Relaxed surfaces of In3GaSb4 (P-43m)

Miller indices refer to the conventional cell with roughly a = 6.5 Å. A slab's termination, or an adsorbate's site, needn't be the most stable one. Unless it was free, the lattice is the bulk crystal's, which may come from another functional.

A (100) slab with O added as an adsorbate (2 Ga, 6 In, 1 O and 8 Sb atoms), relaxed in r2SCAN+rVV10 with the first 11 atoms held:
17
Lattice="6.4177 0 0 0 6.4177 0 0 0 27.1753" pbc="T T F"
In 3.209 0 7.294
Sb 5.215 1.786 7.453
Sb 1.203 4.632 7.453
In 3.209 3.209 9.046
Ga 0 0 9.143
Sb 1.589 1.525 10.677
Sb 4.829 4.892 10.677
In 0 3.209 12.273
In 3.209 0 12.402
Sb 4.892 1.589 13.999
Sb 1.525 4.829 13.999
Ga 0.109 0.078 15.542
In 3.433 3.491 15.533
O 3.028 2.269 17.187
Sb 4.717 5.4 17.235
Sb 1.601 0.981 17.624
In 5.885 2.909 17.587

A (100) slab with O added as an adsorbate (2 Ga, 6 In, 1 O and 8 Sb atoms), relaxed in r2SCAN+rVV10 with the first 11 atoms held:
17
Lattice="6.4177 0 0 0 6.4177 0 0 0 27.1753" pbc="T T F"
In 3.209 0 7.294
Sb 5.215 1.786 7.453
Sb 1.203 4.632 7.453
In 3.209 3.209 9.046
Ga 0 0 9.143
Sb 1.589 1.525 10.677
Sb 4.829 4.892 10.677
In 0 3.209 12.273
In 3.209 0 12.402
Sb 4.892 1.589 13.999
Sb 1.525 4.829 13.999
Ga 6.302 0.023 15.552
In 3.264 3.12 15.626
Sb 1.593 1.327 17.271
Sb 4.576 5.108 17.311
In 1.054 4.363 17.53
O 2.59 5.915 17.5

A (100) slab with S added as an adsorbate (2 Ga, 6 In, 1 S and 8 Sb atoms), relaxed in r2SCAN+rVV10 with the first 11 atoms held:
17
Lattice="6.4177 0 0 0 6.4177 0 0 0 27.1753" pbc="T T F"
In 3.209 0 7.294
Sb 5.215 1.786 7.453
Sb 1.203 4.632 7.453
In 3.209 3.209 9.046
Ga 0 0 9.143
Sb 1.589 1.525 10.677
Sb 4.829 4.892 10.677
In 0 3.209 12.273
In 3.209 0 12.402
Sb 4.892 1.589 13.999
Sb 1.525 4.829 13.999
Ga 0.06 0.05 15.536
In 3.119 3.109 15.64
Sb 4.308 5.489 16.866
Sb 1.809 1.143 17.316
In 6.144 3.051 17.833
S 5.167 4.875 19.095

A (100) slab with S added as an adsorbate (2 Ga, 6 In, 1 S and 8 Sb atoms), relaxed in r2SCAN+rVV10 with the first 11 atoms held:
17
Lattice="6.4177 0 0 0 6.4177 0 0 0 27.1753" pbc="T T F"
In 3.209 0 7.294
Sb 5.215 1.786 7.453
Sb 1.203 4.632 7.453
In 3.209 3.209 9.046
Ga 0 0 9.143
Sb 1.589 1.525 10.677
Sb 4.829 4.892 10.677
In 0 3.209 12.273
In 3.209 0 12.402
Sb 4.892 1.589 13.999
Sb 1.525 4.829 13.999
Ga 6.417 6.417 15.502
In 3.207 3.207 15.571
Sb 1.574 1.475 17.108
Sb 4.835 4.948 17.104
S 3.205 0.004 18.291
In 0.023 3.239 19.307

A (100) slab (2 Ga, 6 In and 8 Sb atoms), relaxed in r2SCAN+rVV10 with the first 11 atoms held:
16
Lattice="6.4177 0 0 0 6.4177 0 0 0 27.1753" pbc="T T F"
In 3.209 0 7.294
Sb 5.215 1.786 7.453
Sb 1.203 4.632 7.453
In 3.209 3.209 9.046
Ga 0 0 9.143
Sb 1.589 1.525 10.677
Sb 4.829 4.892 10.677
In 0 3.209 12.273
In 3.209 0 12.402
Sb 4.892 1.589 13.999
Sb 1.525 4.829 13.999
Ga 0.006 0.006 15.526
In 3.203 3.211 15.63
Sb 1.767 1.223 17.23
Sb 4.627 5.232 17.212
In 6.412 3.236 17.371

A (100) slab (2 Ga, 6 In and 8 Sb atoms), relaxed in HSE06+D4 with the first 11 atoms held:
16
Lattice="6.4177 0 0 0 6.4177 0 0 0 27.1753" pbc="T T F"
In 3.209 0 7.294
Sb 5.215 1.786 7.453
Sb 1.203 4.632 7.453
In 3.209 3.209 9.046
Ga 0 0 9.143
Sb 1.589 1.525 10.677
Sb 4.829 4.892 10.677
In 0 3.209 12.273
In 3.209 0 12.402
Sb 4.892 1.589 13.999
Sb 1.525 4.829 13.999
Ga 0 0 15.515
In 3.209 3.209 15.578
Sb 1.793 1.219 17.183
Sb 4.625 5.199 17.183
In 0 3.209 17.512

A (100) slab with S added as an adsorbate (2 Ga, 6 In, 1 S and 8 Sb atoms), relaxed in HSE06+D4 with the first 11 atoms held:
17
Lattice="6.4177 0 0 0 6.4177 0 0 0 27.1753" pbc="T T F"
In 3.209 0 7.294
Sb 5.215 1.786 7.453
Sb 1.203 4.632 7.453
In 3.209 3.209 9.046
Ga 0 0 9.143
Sb 1.589 1.525 10.677
Sb 4.829 4.892 10.677
In 0 3.209 12.273
In 3.209 0 12.402
Sb 4.892 1.589 13.999
Sb 1.525 4.829 13.999
In 3.208 3.207 15.54
Ga 6.416 6.417 15.48
Sb 1.596 1.457 17.056
Sb 4.819 4.957 17.054
S 3.204 6.411 18.233
In 0.035 3.243 19.311
